Relaxed crystal structures

TaPt3 (I4/mmm), relaxed in r2SCAN:
{"group": "I4/mmm", "cell": {"a": 3.937, "c": 8.044}, "sites": [["Ta", "2a", 0, 0, 0], ["Pt", "2b", 0, 0, 0.5], ["Pt", "4d", 0, 0.5, 0.25]]}

WPt3 (I4/mmm), relaxed in r2SCAN:
{"group": "I4/mmm", "cell": {"a": 3.89, "c": 8.031}, "sites": [["W", "2a", 0, 0, 0], ["Pt", "2b", 0, 0, 0.5], ["Pt", "4d", 0, 0.5, 0.25]]}

VPt3 (Pm-3m), relaxed in r2SCAN:
{"group": "Pm-3m", "cell": {"a": 3.899}, "sites": [["V", "1a", 0, 0, 0], ["Pt", "3c", 0, 0.5, 0.5]]}

VPt3 (Pm-3m), relaxed in LDA:
{"group": "Pm-3m", "cell": {"a": 3.843}, "sites": [["V", "1a", 0, 0, 0], ["Pt", "3c", 0, 0.5, 0.5]]}

PaPt3 (Pm-3m), relaxed in r2SCAN:
{"group": "Pm-3m", "cell": {"a": 4.171}, "sites": [["Pa", "1a", 0, 0, 0], ["Pt", "3c", 0, 0.5, 0.5]]}

Pt3Si (I4/mcm), relaxed in r2SCAN:
{"group": "I4/mcm", "cell": {"a": 5.491, "c": 7.816}, "sites": [["Si", "4b", 0, 0.5, 0.25], ["Pt", "4a", 0, 0, 0.25], ["Pt", "8h", 0.1811, 0.6811, 0]]}

HfPt3 (P63/mmc), relaxed in r2SCAN:
{"group": "P6_3/mmc", "cell": {"a": 5.667, "c": 9.258}, "sites": [["Hf", "2a", 0, 0, 0], ["Hf", "2c", "1/3", "2/3", 0.25], ["Pt", "6g", 0.5, 0, 0], ["Pt", "6h", 0.8304, 0.6608, 0.25]]}

ThPt3 (Pm-3m), relaxed in r2SCAN:
{"group": "Pm-3m", "cell": {"a": 4.217}, "sites": [["Th", "1a", 0, 0, 0], ["Pt", "3c", 0, 0.5, 0.5]]}
